Relaxed structures: amorphous Zn46In39Zr15 oxide

A learned potential made each cell by melting and quenching, and DFT then relaxed it at 0 K.

A cell of the glass, with its volume free (In16O55Zn19Zr6), relaxed in r2SCAN+rVV10:
96
Lattice="10.8253 0 0 0 10.8253 0 0 0 10.8253" pbc="T T T"
O 4.589 1.745 0.49
In 9.559 6.453 0.527
O 0.817 5.502 0.625
O 6.865 10.058 0.7
Zn 0.54 8.793 0.785
O 9.987 2.001 0.97
O 2.058 0.492 1.12
Zn 8.164 2.846 1.1
O 3.42 4.454 1.074
O 5.129 7.038 1.055
O 2.337 8.388 1.122
Zn 0.09 3.743 1.298
Zr 2.958 2.45 1.444
Zn 5.862 0.701 1.529
O 9.959 9.983 1.517
O 9.09 4.626 1.633
O 4.533 9.99 1.649
O 7.927 7.48 1.723
Zr 6.103 8.497 1.885
O 10.612 7.448 2.123
Zn 4.54 5.603 2.268
In 0.295 0.673 2.374
In 1.539 6.478 2.416
O 7.133 1.809 2.457
Zn 2.891 9.712 2.57
O 1.295 2.863 2.763
Zn 9.24 8.634 2.926
O 4.069 2.392 3.206
O 6.088 4.94 3.159
In 8.021 5.621 3.231
Zn 5.933 3.08 3.459
O 3.224 6.409 3.499
O 1.487 10.1 3.718
O 5.509 8.446 3.773
O 10.101 1.412 4
O 8.219 9.864 4.086
In 10.65 3.506 4.226
In 8.055 1.087 4.296
O 0.713 5.43 4.343
O 8.917 7.151 4.347
O 8.665 3.99 4.431
In 2.967 2.628 4.865
O 6.493 2.242 5.124
Zn 2.597 5.949 5.292
Zn 1.543 9.129 5.334
Zn 8.117 8.636 5.517
O 1.059 2.656 5.722
Zr 5.128 8.41 5.684
In 10.298 6.472 5.759
Zn 10.653 1.087 5.963
Zn 7.852 3.547 6.191
O 3.243 4.267 6.158
O 8.841 1.642 6.344
O 1.365 7.37 6.269
O 3.734 1.39 6.366
O 6.765 7.512 6.358
O 3.304 9.346 6.416
Zn 5.696 1.203 6.476
O 4.133 6.762 6.52
O 5.966 10.081 6.498
O 0.714 10.373 6.655
O 8.989 5.266 6.901
O 9.462 8.123 6.968
Zn 1.882 3.401 7.432
In 4.814 4.971 7.48
Zr 2.608 0.252 7.581
O 6.393 3.546 7.635
In 2.82 7.797 7.907
In 7.919 6.959 8.049
Zn 8.425 1.437 8.197
O 1.376 1.664 8.268
In 10.603 9.269 8.263
Zn 10.018 4.614 8.423
O 6.558 1.025 8.484
O 1.062 4.767 8.503
In 5.97 9.86 8.601
O 6.168 5.939 8.818
O 1.836 9.435 8.939
O 3.827 3.648 8.965
O 4.026 0.444 9.081
O 9.274 2.955 9.075
O 7.596 8.748 9.126
O 9.658 0.115 9.209
O 3.288 6.308 9.243
Zn 7.423 4.35 9.305
O 4.472 8.65 9.31
Zr 5.268 2.308 9.494
O 8.814 5.735 9.579
In 0.023 1.793 9.858
Zn 5.042 6.901 10.013
Zr 2.322 4.811 10.127
O 10.192 8.236 10.138
O 6.757 3.102 10.587
In 3.273 9.877 10.644
In 8.676 9.714 10.672
O 1.571 2.938 10.751

A cell of the glass, with its volume free (In16O55Zn19Zr6), relaxed in r2SCAN+rVV10:
96
Lattice="10.6498 0 0 0 10.6498 0 0 0 10.6498" pbc="T T T"
O 0.204 0.564 0.077
In 9.95 9.182 0.176
Zn 4.437 0.019 0.444
Zn 7.279 0.528 0.398
O 3.028 3.545 0.363
Zn 6.334 8.592 0.357
O 6.851 6.78 0.578
Zr 2.939 8.021 0.601
Zr 1.729 1.931 0.726
O 0.435 3.447 0.668
O 5.739 4.02 0.986
In 10.124 5.262 1.138
O 8.063 9.523 1.164
O 9.92 7.388 1.423
O 8.332 1.866 1.545
O 4.732 8.914 1.481
O 3.227 0.863 1.673
In 3.991 4.816 1.722
O 2.686 6.429 1.914
O 1.796 8.935 2.09
In 7.207 3.476 2.306
In 7.895 7.289 2.311
O 8.354 5.158 2.527
O 0.828 1.641 2.747
Zn 4.396 1.722 2.979
Zn 1.907 10.604 3.007
In 9.38 1.039 3.191
O 3.102 3.225 3.216
O 0.33 4.974 3.225
In 0.323 7.981 3.233
Zn 5.065 9.224 3.423
O 4.755 5.557 3.58
O 5.881 2.865 3.761
Zn 3.166 6.758 3.777
O 6.652 8.134 3.771
O 10.209 9.891 3.93
Zr 1.152 3.337 4.058
O 9.182 7.375 4.098
O 4.825 0.295 4.205
O 7.751 0.327 4.252
O 9.588 2.906 4.385
In 9.162 5.299 4.515
Zn 8.307 9.15 4.702
O 1.521 7.264 4.756
Zr 4.302 4.068 4.931
O 4.219 8.037 4.878
O 2.097 10.397 4.878
O 2.372 4.557 5.266
O 7.274 5.558 5.347
In 6.381 1.378 5.357
Zr 6.067 7.157 5.573
Zn 3.463 0.826 5.678
Zn 0.339 10.515 5.724
O 1.056 2.28 5.941
O 4.506 2.366 6.033
Zn 1.162 5.819 6.111
In 2.538 8.616 6.078
O 10.14 4.856 6.365
O 4.967 5.337 6.373
Zr 9.598 2.633 6.481
O 7.546 8.453 6.457
O 9.481 0.638 6.624
O 7.575 2.802 6.641
Zn 6.755 4.533 7.013
O 3.454 10.225 7.194
O 6.409 0.39 7.262
O 0.864 9.371 7.282
O 2.072 6.936 7.424
O 5.191 7.578 7.477
Zn 1.695 2.821 7.725
In 8.312 10.124 7.871
In 3.865 6.02 8.049
In 5.15 9.568 8.131
O 7.797 5.66 8.321
Zn 7.694 7.531 8.329
O 10.348 3.055 8.379
O 2.883 4.159 8.357
Zn 6.598 1.936 8.506
Zn 0.537 7.603 8.548
Zn 9.641 4.954 8.592
O 5.809 3.728 8.743
In 1.967 10.272 8.817
O 9.397 8.511 8.871
O 6.821 9.083 9.231
O 8.213 1.054 9.342
O 2.363 1.601 9.312
Zn 4.182 2.925 9.517
O 0.307 5.867 9.714
O 3.736 9.408 9.764
Zn 1.974 4.927 9.949
In 6.792 5.024 10.13
O 3.544 6.351 10.113
O 1.274 8.645 10.1
O 5.593 1.241 10.255
In 9.552 2.315 10.279
O 8.677 4.234 10.508

A cell of the glass, with its volume free (In16O57Zn19Zr7), relaxed in r2SCAN+rVV10:
99
Lattice="10.7017 0 0 0 10.7017 0 0 0 10.7017" pbc="T T T"
In 5.616 5.481 0.233
Zr 9.253 5.045 0.586
O 8.284 9.324 0.694
O 0.266 0.99 0.77
In 7.541 0.572 0.931
O 0.236 3.822 0.863
Zn 4.886 2.571 1.144
O 3.855 6.318 1.101
Zn 9.893 8.149 1.074
O 5.419 9.565 1.235
O 3.087 3.145 1.615
O 6.976 6.613 1.637
Zr 1.56 10.428 1.672
O 2.386 8.453 1.802
Zn 4.332 8.008 1.878
O 10.373 6.417 2.028
O 5.604 4.213 2.076
Zn 7.143 8.385 2.087
O 6.06 1.424 2.323
In 10.478 2.473 2.352
O 8.606 4.213 2.489
O 8.757 1.337 2.572
O 10.676 9.238 2.638
Zn 3.862 4.837 2.774
O 3.331 0.222 2.943
Zn 7.372 2.71 2.992
Zn 2.624 2.119 3.223
In 1.163 7.462 3.229
O 7.365 9.783 3.337
Zr 5.378 10.458 3.304
O 0.96 0.986 3.407
In 6.877 5.431 3.358
O 4.976 8.443 3.668
Zn 9.856 5.357 3.775
O 2.814 6.183 3.812
In 9.327 10.341 3.818
O 0.334 3.691 4.027
O 3.412 3.475 4.303
O 8.337 6.379 4.532
O 5.273 5.79 4.624
O 6.781 3.407 4.749
Zn 2.292 10.571 4.768
O 2.251 8.656 4.852
O 0.447 6.445 5.003
O 5.269 0.668 5.12
Zn 4.92 2.578 5.1
In 1.848 4.75 5.09
Zr 4.057 7.411 5.105
O 9.309 1.031 5.398
Zn 0.341 2.118 5.495
O 9.817 9.114 5.608
O 2.006 1.293 5.97
Zn 0.75 8.078 6.077
In 8.161 2.802 6.172
Zr 8.401 7.503 6.214
O 7.339 9.436 6.292
O 4.546 8.875 6.519
In 5.631 4.945 6.553
O 10.041 3.248 6.691
O 6.681 6.796 6.844
O 3.958 6.292 6.934
O 4.718 3.079 6.981
Zr 5.803 10.522 6.97
O 1.885 4.285 7.089
Zr 9.064 10.51 7.133
O 7.398 1.201 7.433
O 9.586 6.315 7.461
In 2.895 2.244 7.615
O 7.219 4.065 7.648
Zn 3.018 9.32 7.707
Zn 0.04 4.681 7.764
O 1.258 8.637 7.822
O 3.96 0.377 8.032
Zn 5.198 7.564 8.108
O 8.991 8.746 8.172
Zn 3.047 5.337 8.31
O 10.489 0.533 8.351
Zn 8.071 5.515 8.701
Zn 10.53 7.506 8.862
O 6.208 9.687 8.869
In 6.886 2.677 9.194
O 1.723 2.562 9.281
O 3.809 8.362 9.332
O 9.713 4.221 9.381
O 6.397 6.707 9.407
Zn 1.008 10.164 9.358
O 1.588 5.841 9.59
In 10.405 2.185 9.733
O 4.148 4.412 9.699
In 7.609 8.357 9.694
O 8.424 1.648 10.143
In 4.557 10.34 10.084
O 9.121 6.813 10.247
O 5.64 1.506 10.404
O 7.378 4.361 10.495
O 0.57 8.602 10.458
In 2.396 7.484 10.575
O 2.554 10.57 10.61
In 2.216 4.04 10.661

A cell of the glass, with its volume free (In16O55Zn19Zr6), relaxed in r2SCAN+rVV10:
96
Lattice="10.7215 0 0 0 10.7215 0 0 0 10.7215" pbc="T T T"
O 9.877 0.988 0.135
O 0.344 8.921 0.114
O 7.884 9.736 0.308
O 2.724 6.828 0.422
O 8.999 4.001 0.512
Zn 4.385 3.058 0.58
O 5.55 7.145 0.642
O 8.464 7.124 0.861
O 5.966 4.144 1.078
In 3.727 8.564 1.098
Zn 10.381 2.848 1.214
In 0.909 0.057 1.44
O 5.368 9.833 1.365
Zn 8.554 0.447 1.5
Zn 10.128 8.068 1.536
O 3.077 4.443 1.681
Zn 9.017 5.512 1.83
In 7.008 8.311 1.834
O 7.116 1.488 2.107
O 4.129 1.779 2.159
In 5.13 5.685 2.304
O 2.184 9.386 2.258
O 0.839 1.969 2.442
In 2.026 6.178 2.377
O 9.837 9.904 2.437
Zn 7.022 3.349 2.615
O 10.683 6.55 2.614
Zr 5.489 0.531 2.942
O 3.734 7.259 2.961
In 2.576 2.987 3.08
O 8.44 4.43 3.27
O 6.615 6.813 3.292
O 7.127 9.539 3.573
O 5.333 4.124 3.717
Zn 9.026 9.63 4.096
O 1.895 5.108 4.243
O 4.404 9.959 4.205
In 2.643 8.916 4.263
Zn 0.191 6.211 4.534
O 5.976 1.336 4.775
In 5.936 8.058 4.807
Zn 7.94 5.272 4.863
O 3.132 2.431 4.977
O 1.247 10.447 5.046
Zr 5.277 3.104 5.387
O 1.334 7.662 5.353
O 10.301 2.542 5.744
In 1.394 1.632 5.796
O 4.135 7.587 5.812
O 9.756 5.667 5.929
O 9.172 9.124 5.9
Zn 4.595 0.196 5.955
O 7.165 3.765 6.079
In 2.746 6.02 6.103
O 7.176 6.67 6.062
O 5.878 9.386 6.451
In 0.592 9.331 6.647
Zn 0.037 4.189 6.719
O 4.5 4.63 6.719
Zn 8.622 2.587 6.785
O 4.586 1.901 7.085
In 7.682 10.099 7.072
O 1.863 4.433 7.205
In 8.967 7.171 7.195
O 3.069 10.014 7.177
In 6.454 5.263 7.553
O 7.717 1.224 7.815
Zr 4.38 8.436 7.779
O 1.966 1.814 7.926
O 2.871 7.058 8.037
O 10.449 0.059 8.062
Zr 3.427 3.426 8.077
O 10.694 8.015 8.116
O 9.843 3.296 8.317
Zn 5.988 1.763 8.487
O 8.024 8.639 8.55
O 5.642 6.987 8.646
O 8.228 5.82 8.731
O 5.311 10.389 8.772
O 6.266 3.657 8.885
Zr 3.221 0.322 9.014
Zr 0.231 1.779 9.205
Zn 9.774 4.847 9.524
In 1.466 7.571 9.552
In 9.568 9.609 9.606
O 4.189 1.987 9.69
O 3.629 4.555 9.705
O 3.34 9.034 9.707
Zn 7.314 7.183 9.87
Zn 4.371 6.276 9.965
O 0.417 5.902 10.242
O 1.727 0.516 10.269
Zn 6.202 10.153 10.337
Zn 7.29 3.912 10.407
O 0.971 3.125 10.456
Zn 1.917 4.754 10.605

A cell of the glass, with its volume free (In16O55Zn19Zr6), relaxed in r2SCAN+rVV10:
96
Lattice="10.733 0 0 0 10.733 0 0 0 10.733" pbc="T T T"
O 3.63 7.375 0.211
In 4.607 0.748 0.267
Zn 2.22 3.083 0.292
O 0.223 3.532 0.574
O 8.592 1.206 0.651
O 0.53 0.127 0.77
O 5.837 9.668 0.892
In 8.222 6.241 0.969
O 3.783 4.15 1.074
Zn 10.332 1.819 1.203
O 8.578 8.489 1.186
Zn 10.522 8.922 1.331
O 2.887 1.629 1.365
In 5.845 4.253 1.4
O 6.195 6.375 1.415
O 5.535 2.114 1.557
In 0.64 5.35 1.761
O 3.186 9.545 1.998
O 1 7.4 2.075
Zn 3.003 7.598 2.059
In 1.789 0.202 2.47
O 9.406 5.509 2.484
Zn 7.333 8.756 2.539
Zn 3.828 2.716 2.717
Zn 4.826 9.842 2.801
Zn 6.692 1.678 3.024
O 6.986 3.694 3.12
O 10.05 2.287 3.167
O 0.034 9.808 3.208
O 7.566 10.636 3.206
O 1.623 4.264 3.266
Zn 8.93 3.901 3.36
O 3.728 6.593 3.465
O 6.022 8.69 3.845
O 5.003 0.726 3.932
Zn 0.616 7.996 3.879
In 9.361 0.481 3.981
O 2.104 1.32 4.231
Zn 0.869 2.879 4.339
O 4.379 3.584 4.407
Zn 2.937 5.123 4.368
Zn 4.657 7.472 4.795
In 6.341 4.234 5.069
O 7.715 1.537 5.182
O 0.052 6.764 5.214
O 1.968 8.662 5.201
Zr 6.376 10.435 5.182
O 8.496 4.38 5.299
Zn 3.911 1.7 5.419
Zn 1.467 10.472 5.385
O 10.363 0.346 5.762
Zn 9.287 6.009 5.911
O 5.676 6.069 5.982
O 5.004 8.884 6.09
O 0.322 3.014 6.26
O 2.74 5.888 6.253
O 7.817 9.472 6.303
In 8.956 2.757 6.546
O 5.288 0.655 6.652
Zr 1.411 7.387 6.677
O 2.61 0.396 6.785
O 3.392 2.966 6.928
In 6.564 7.876 7.136
In 4.253 4.821 7.194
O 6.344 3.661 7.254
O 8.226 6.596 7.4
O 10.429 8.594 7.42
Zr 9.406 10.345 7.406
Zr 1.65 2.044 7.458
In 4.023 9.848 7.748
Zn 6.214 1.748 7.827
O 8.277 1.351 7.952
O 0.277 6.151 8.07
O 2.391 8.456 8.238
O 0.27 0.689 8.392
O 9.093 3.862 8.536
In 7.134 5.134 8.672
O 5.621 8.823 8.742
O 4.991 5.578 8.99
Zr 9.533 7.549 9.011
O 1.686 3.175 9.117
O 8.656 9.435 9.129
Zr 0.182 4.597 9.358
O 3.313 0.212 9.485
O 6.288 1.149 9.706
In 1.364 10.232 9.657
In 8.076 2.425 9.845
O 7.502 6.989 9.756
Zn 1.992 7.418 9.885
O 0.357 8.453 10.175
Zn 3.689 5.453 10.435
O 9.844 5.999 10.408
O 1.715 5.557 10.483
In 5.599 7.729 10.512
O 7.304 4.206 10.608
In 7.616 10.249 10.675

A cell of the glass, with its volume free (In16O55Zn19Zr6), relaxed in r2SCAN+rVV10:
96
Lattice="10.6625 0 0 0 10.6625 0 0 0 10.6625" pbc="T T T"
O 0.359 1.362 0.059
O 7.912 2.402 0.226
Zn 3.63 5.72 0.221
O 8.001 5.908 0.466
In 8.221 8.146 0.489
Zr 6.707 4.074 0.635
O 10.291 4.089 0.636
Zr 9.236 0.99 0.899
O 1.14 9.359 1.141
O 3.86 10.429 1.058
Zn 4.6 1.513 1.254
O 6.285 8.339 1.309
O 5.101 5.121 1.434
O 3.398 7.341 1.434
O 10.086 7.3 1.428
In 1.293 3.083 1.465
O 8.839 9.793 1.733
Zr 9.489 5.448 1.99
O 3.115 2.466 2.248
O 5.907 2.639 2.264
In 2.816 9.221 2.389
O 7.851 4.302 2.471
In 5.348 7.056 2.625
Zn 2.379 6.164 2.679
O 8.738 1.653 2.8
O 0.904 4.904 2.753
Zn 10.62 8.605 2.802
O 0.766 1.662 2.886
In 4.322 3.855 3.212
Zn 8.412 10.458 3.547
Zr 7.269 2.856 3.762
O 4.014 5.84 3.805
O 1.496 7.525 3.773
O 4.445 8.801 3.754
O 9.365 6.325 3.882
Zn 10.128 2.158 4.179
Zn 5.339 10.399 4.246
Zr 2.312 1.438 4.286
O 4.39 1.356 4.288
O 6.532 7.053 4.336
O 2.079 10.055 4.265
O 9.683 9.282 4.441
O 7.009 0.74 4.505
Zn 0.461 5.889 4.489
O 2.865 3.427 4.928
O 5.806 3.867 4.93
O 8.865 3.337 5.029
In 8.302 7.713 5.051
In 2.956 8.218 5.233
Zn 5.39 5.882 5.444
O 0.577 1.403 5.567
Zn 0.351 9.977 5.815
In 4.52 2.608 6.114
Zn 2.502 4.763 6.288
O 0.589 5.184 6.264
Zn 7.354 0.814 6.44
O 3.483 6.447 6.385
O 3.034 1.005 6.475
O 7.403 9.538 6.572
O 1.39 8.325 6.718
In 9.585 3.653 6.895
O 4.309 9.007 6.879
O 8.88 7.416 6.986
O 6.281 6.322 7.143
Zn 6.087 8.266 7.314
Zn 1.397 1.382 7.443
O 5.633 1.387 7.359
In 0.073 6.875 7.549
O 8.313 2.033 7.669
O 3.779 3.922 7.681
O 10.497 10.483 7.675
Zr 4.047 0.045 8.039
O 0.408 2.895 8.188
In 2.982 7.562 8.151
In 8.753 9.328 8.21
Zn 5.088 5.239 8.285
O 9.546 5.147 8.383
Zn 9.908 1.328 8.812
In 7.781 6.19 8.793
O 2.703 1.23 9.122
In 6.79 1.616 9.236
O 1.375 6.54 9.226
O 7.032 8.145 9.212
O 6.611 4.509 9.279
Zn 3.551 2.966 9.42
O 3.076 9.262 9.356
O 5.57 10.506 9.372
In 0.586 4.523 9.524
O 4.427 6.754 9.453
O 9.708 7.989 9.507
O 8.507 0.16 9.759
O 5.211 2.598 10.367
O 2.43 4.171 10.543
In 4.949 8.801 10.461
Zn 2.007 0.048 10.561
Zn 0.653 7.907 10.595
